Relaxed surfaces of LaKS2Cd2Te2 (P-3m1)

Miller indices refer to the conventional cell with roughly a = 4.4 Å, c = 15.2 Å. A slab's termination, or an adsorbate's site, needn't be the most stable one. Unless it was free, the lattice is the bulk crystal's, which may come from another functional.

A (0001) slab (4 Cd, 2 K, 2 La, 4 S and 4 Te atoms), relaxed in r2SCAN+rVV10:
16
Lattice="4.4869 0 0 0 7.7715 0 0 0 30.341" pbc="T T F"
K 0 7.612 8.277
Te 0 2.615 10.026
Te 2.243 6.425 10.312
Cd 2.243 1.372 11.238
Cd 0 5.061 11.366
S 2.243 1.364 13.775
S 0 5.119 13.869
La 0 0.017 15.077
La 2.243 3.869 15.264
S 2.243 6.538 16.472
S 0 2.522 16.566
Cd 2.243 6.596 18.975
Cd 0 2.514 19.103
Te 0 5.232 20.029
Te 2.243 1.271 20.315
K 2.243 4.045 22.064

A (0001) slab (2 Cd, 1 K, 1 La, 2 S and 2 Te atoms), relaxed in r2SCAN+rVV10 with the first 2 atoms held:
8
Lattice="4.4869 0 0 -2.2434 3.8857 0 0 0 27.9916" pbc="T T F"
S 2.243 1.295 13.819
La 0 0 15.17
K 0 0 7.947
Te 0 2.59 10.133
Cd 2.243 1.295 11.372
S 0 2.59 16.42
Cd 0 2.59 19.045
Te 2.243 1.295 20.127

A (01-13) slab (16 Cd, 8 K, 8 La, 16 S and 16 Te atoms), relaxed in r2SCAN+rVV10:
64
Lattice="8.9737 0 0 -2.2434 18.7619 0 0 0 27.8187" pbc="T T F"
K 0.001 5.449 7.637
Te 2.245 2.909 8.06
Te 6.727 2.911 8.06
Cd -0.002 1.46 8.726
Cd 4.487 1.477 8.744
S 2.24 14.516 9.393
S 6.732 14.509 9.395
S 2.244 18.023 9.735
S 6.728 18.011 9.741
La -0.004 16.027 9.937
La 4.489 16.026 9.928
Te 0.001 10.701 10.306
Te 4.486 10.75 10.362
Cd 2.227 12.329 10.704
Cd 6.746 12.324 10.71
Cd 2.256 3.821 10.829
Cd 6.718 3.82 10.829
K 2.281 8.271 10.83
K 6.692 8.272 10.828
Te 0 5.519 11.046
Te 4.487 5.511 10.968
S 2.242 1.826 12.424
S 6.731 1.825 12.424
S 0.001 16.892 12.619
S 4.486 16.882 12.617
La 2.243 18.699 12.564
La 6.73 18.699 12.562
Te 2.216 13.229 13.523
Te 6.758 13.229 13.526
Cd 4.486 6.354 13.67
Cd 0 6.43 13.771
K 0.001 10.563 13.889
K 4.486 10.613 13.93
Cd 4.486 14.746 14.048
Cd 0.001 14.822 14.149
Te 2.271 7.948 14.296
Te 6.703 7.948 14.293
S 0.001 4.295 15.202
S 4.486 4.284 15.2
La 2.244 2.477 15.255
La 6.73 2.477 15.257
S -0.001 0.589 15.395
S 4.488 0.588 15.395
Te 4.487 15.658 16.772
Te 0 15.665 16.85
K 2.206 12.906 16.989
K 6.768 12.904 16.991
Cd 2.231 17.355 16.99
Cd 6.743 17.356 16.99
Cd 2.26 8.847 17.114
Cd 6.714 8.852 17.109
Te 0.001 10.426 17.457
Te 4.486 10.475 17.513
La 4.49 5.149 17.882
La -0.002 5.15 17.891
S 2.243 3.154 18.083
S 6.733 3.165 18.077
S 2.247 6.66 18.425
S 6.728 6.667 18.423
Cd 2.244 0.937 19.075
Cd 6.732 0.954 19.093
Te 2.241 18.267 19.758
Te 6.734 18.265 19.759
K 4.486 15.728 20.182

A (01-14) slab (8 Cd, 4 K, 4 La, 8 S and 8 Te atoms), relaxed in r2SCAN+rVV10 with the first 16 atoms held:
32
Lattice="4.4869 0 0 0 21.394 0 0 0 25.284" pbc="T T F"
Te 0 10.429 10.49
Cd 2.243 12.146 10.56
S 0 20.441 11.215
K 2.243 7.874 11.307
La 2.243 18.571 11.307
S 0 16.701 11.399
Cd 2.243 3.602 12.054
Te 0 5.319 12.124
Te 2.243 13.252 13.16
Cd 0 14.969 13.23
S 2.243 1.87 13.885
La 0 0 13.977
K 0 10.697 13.977
S 2.243 19.524 14.069
Cd 0 6.425 14.724
Te 2.243 8.142 14.794
Te 2.243 7.474 7.465
Cd 0 8.817 8.277
K 0 5.038 8.465
S 2.243 17.66 8.676
La 0 15.822 8.781
S 2.243 14.022 8.914
Te 2.243 2.53 9.314
Cd 0 1.071 9.91
Cd 2.243 17.5 15.374
Te 0 16.04 15.97
S 0 4.549 16.37
La 2.243 2.749 16.503
S 0 0.911 16.608
K 2.243 13.532 16.819
Cd 2.243 9.754 17.007
Te 0 11.096 17.819
